Relaxed structures: R-3m Sr3P2O8(0001) on P3221 SiO2(10-10)

2 cells of Sr3P2O8(0001) on 2 of SiO2(10-10), with [1-210] along [0001]; the film is strained by +4.9% and +0.4% in the plane and −1.1% along its normal. The learned potential PET-MAD placed the film on the substrate, for up to three pairs of terminations. DFT then relaxed up to 6 Å on each side of the interface, with the rest of the substrate held and the rest of the film rigid, and the same atoms of each slab alone.

The strained slab of R-3m Sr3P2O8(0001) alone (48 O, 12 P and 18 Sr atoms), relaxed in r2SCAN+rVV10:
78
Lattice="0 5.3827 0 -9.748 0 0 0 0 30.72" pbc="T T F"
Sr -0.255 2.244 6.518
Sr -5 4.932 6.523
O -7.612 3.266 6.763
O -2.61 0.762 6.854
O -5.245 2.364 6.932
O -2.464 3.636 6.863
O -7.197 0.788 6.966
O -0.358 5.014 6.955
P -6.715 2.186 7.409
P -1.834 4.933 7.425
Sr -3.425 2.241 8.815
O -0.174 2.297 8.789
Sr -8.275 4.768 8.79
O -4.987 4.95 8.794
O -6.789 2.338 8.943
O -1.923 4.935 8.958
P -0.187 2.217 10.321
P -5.045 4.931 10.326
O -4.329 0.818 10.845
O -9.218 0.925 10.778
O -1.665 2.219 10.803
O -4.322 3.66 10.829
O -6.53 4.928 10.785
O -9.189 3.461 10.863
Sr -6.679 2.22 11.353
Sr -1.805 4.912 11.353
Sr -3.481 2.224 12.866
Sr -8.355 4.915 12.866
O -5.823 0.797 13.407
O -0.934 0.956 13.401
O -8.483 2.214 13.441
O -0.949 3.488 13.407
O -5.808 3.647 13.401
O -3.609 4.906 13.441
P -0.215 2.224 13.93
P -5.089 4.915 13.93
O -3.403 2.215 15.264
O -8.277 4.907 15.264
Sr -6.707 2.223 15.362
Sr -1.833 4.915 15.362
O -0.25 2.224 15.459
O -5.124 4.916 15.459
P -3.443 2.22 16.793
P -8.317 4.911 16.793
O -7.599 0.796 17.321
O -2.71 0.956 17.32
O -4.923 2.23 17.279
O -2.725 3.487 17.321
O -7.584 3.648 17.32
O -0.049 4.921 17.279
Sr -0.181 2.22 17.858
Sr -5.055 4.912 17.858
Sr -6.73 2.224 19.371
Sr -1.856 4.915 19.371
O -9.077 0.812 19.922
O -4.226 0.967 19.854
O -2.007 2.211 19.933
O -4.203 3.504 19.922
O -9.1 3.658 19.854
O -6.881 4.903 19.933
P -3.49 2.216 20.397
P -8.364 4.908 20.397
O -6.629 2.118 21.767
O -1.755 4.809 21.767
O -3.535 2.15 21.928
Sr -0.242 2.314 21.927
O -8.409 4.841 21.928
Sr -5.116 5.006 21.927
P -6.701 2.228 23.302
P -1.827 4.919 23.302
O -1.266 0.896 23.778
O -8.174 2.109 23.78
O -6.14 3.587 23.778
O -3.3 4.8 23.78
O -5.862 1.088 23.927
O -0.988 3.779 23.927
Sr -3.462 2.209 24.2
Sr -8.336 4.901 24.2

The interface (108 O, 12 P, 30 Si and 18 Sr atoms), relaxed in r2SCAN+rVV10:
168
Lattice="0 5.3827 0 -9.748 0 0 0 0 53.76" pbc="T T F"
O -5.275 4.505 6.735
O -0.401 4.505 6.735
Si -4.905 3.753 7.986
Si -0.031 3.753 7.986
O -5.613 2.419 8.528
O -0.739 2.419 8.528
O -8.673 4.196 9.082
O -3.799 4.196 9.082
O -7.62 1.178 9.672
O -2.746 1.178 9.672
Si -6.153 1.794 9.918
Si -1.279 1.794 9.918
Si -8.588 5.38 10.194
Si -3.714 5.38 10.194
O -5.193 0.599 10.424
O -0.319 0.599 10.424
O -6.186 2.972 11.02
O -1.312 2.972 11.02
O -8.052 4.76 11.577
O -3.178 4.76 11.577
Si -7.129 3.579 12.181
Si -2.255 3.579 12.181
O -8.072 2.396 12.745
O -3.198 2.396 12.745
O -6.204 4.193 13.345
O -1.33 4.193 13.345
O -5.219 1.19 13.914
O -0.345 1.19 13.914
Si -8.616 1.794 14.139
Si -3.742 1.794 14.139
Si -6.179 0 14.44
Si -1.305 0 14.44
O -7.656 0.604 14.665
O -2.782 0.604 14.665
O -8.641 2.984 15.234
O -3.767 2.984 15.234
O -5.636 4.779 15.832
O -0.762 4.779 15.832
Si -9.575 3.588 16.4
Si -4.701 3.588 16.4
O -5.636 2.398 16.968
O -0.762 2.398 16.968
O -8.641 4.193 17.566
O -3.767 4.193 17.566
O -7.656 1.19 18.135
O -2.782 1.19 18.135
Si -6.179 1.794 18.36
Si -1.305 1.794 18.36
Si -8.616 0 18.661
Si -3.742 0 18.661
O -5.219 0.604 18.887
O -0.345 0.604 18.887
O -6.204 2.984 19.455
O -1.33 2.984 19.455
O -8.073 4.779 20.053
O -3.199 4.779 20.053
Si -7.138 3.588 20.621
Si -2.264 3.588 20.621
O -8.073 2.398 21.189
O -3.199 2.398 21.189
O -6.204 4.193 21.787
O -1.33 4.193 21.787
O -5.219 1.19 22.356
O -0.345 1.19 22.356
Si -8.616 1.794 22.581
Si -3.742 1.794 22.581
Si -6.18 0.008 22.875
Si -1.307 5.382 22.883
O -7.663 0.595 23.093
O -2.787 0.596 23.084
O -8.649 2.983 23.678
O -3.782 2.956 23.732
O -0.812 4.711 24.269
O -5.612 4.81 24.268
Si -9.734 3.422 24.791
Si -4.84 3.508 24.831
O -0.914 2.126 25.078
O -5.919 2.316 25.063
O -8.952 3.875 26.142
O -2.986 0.891 26.221
O -4.159 3.962 26.25
O -7.894 0.898 26.272
Si -1.57 1.656 26.498
Si -6.549 1.821 26.462
Si -4.052 0.003 27.01
Si -8.881 5.241 26.978
O -5.504 0.679 27.105
O -0.614 0.473 27.167
O -1.745 2.886 27.431
O -6.714 2.897 27.581
O -8.487 4.986 28.611
O -3.618 5.367 28.686
Sr -6.414 1.397 29.339
Sr -1.409 4.008 29.259
O -3.97 2.401 29.546
O -8.694 2.662 29.641
P -3.301 1.082 29.87
P -8.13 4.055 29.874
O -1.788 1.099 29.985
O -6.639 4.178 30.103
O -8.917 4.647 31.066
O -3.945 0.544 31.167
Sr -9.734 1.493 31.584
O -1.985 3.56 31.627
Sr -4.795 3.686 31.576
O -6.852 1.64 31.682
P -6.679 1.276 33.144
P -1.809 3.898 33.099
O -6.041 5.279 33.434
O -1.181 5.281 33.409
O -8.128 1.289 33.743
O -5.786 2.398 33.749
O -0.905 2.782 33.701
O -3.248 3.861 33.718
Sr -3.35 1.236 34.138
Sr -8.225 3.927 34.138
Sr -0.152 1.239 35.651
Sr -5.026 3.931 35.651
O -5.154 1.23 36.226
O -7.368 2.503 36.191
O -2.479 2.663 36.186
O -0.28 3.921 36.226
O -2.494 5.195 36.191
O -7.353 5.354 36.186
P -6.634 1.239 36.715
P -1.76 3.93 36.715
O -0.074 1.231 38.049
O -4.949 3.922 38.049
Sr -3.378 1.239 38.146
Sr -8.252 3.93 38.146
O -6.669 1.24 38.243
O -1.795 3.931 38.243
P -0.114 1.235 39.577
P -4.988 3.926 39.577
O -1.594 1.246 40.064
O -9.144 2.502 40.106
O -4.255 2.663 40.105
O -6.468 3.937 40.064
O -4.27 5.194 40.106
O -9.129 5.354 40.105
Sr -6.6 1.236 40.643
Sr -1.726 3.927 40.643
Sr -3.401 1.239 42.156
Sr -8.275 3.931 42.156
O -5.771 2.673 42.638
O -0.896 5.365 42.638
O -8.426 1.227 42.718
O -0.875 2.519 42.707
O -3.552 3.918 42.718
O -5.748 5.211 42.707
P -0.161 1.232 43.182
P -5.035 3.923 43.182
O -3.3 1.133 44.551
O -8.174 3.825 44.551
O -0.206 1.165 44.713
Sr -6.661 1.33 44.712
O -5.08 3.857 44.713
Sr -1.787 4.021 44.712
P -3.372 1.243 46.087
P -8.246 3.935 46.087
O -4.845 1.124 46.565
O -2.811 2.603 46.562
O -9.719 3.815 46.565
O -7.685 5.294 46.562
O -2.533 0.103 46.712
O -7.407 2.795 46.712
Sr -0.133 1.225 46.985
Sr -5.007 3.916 46.985
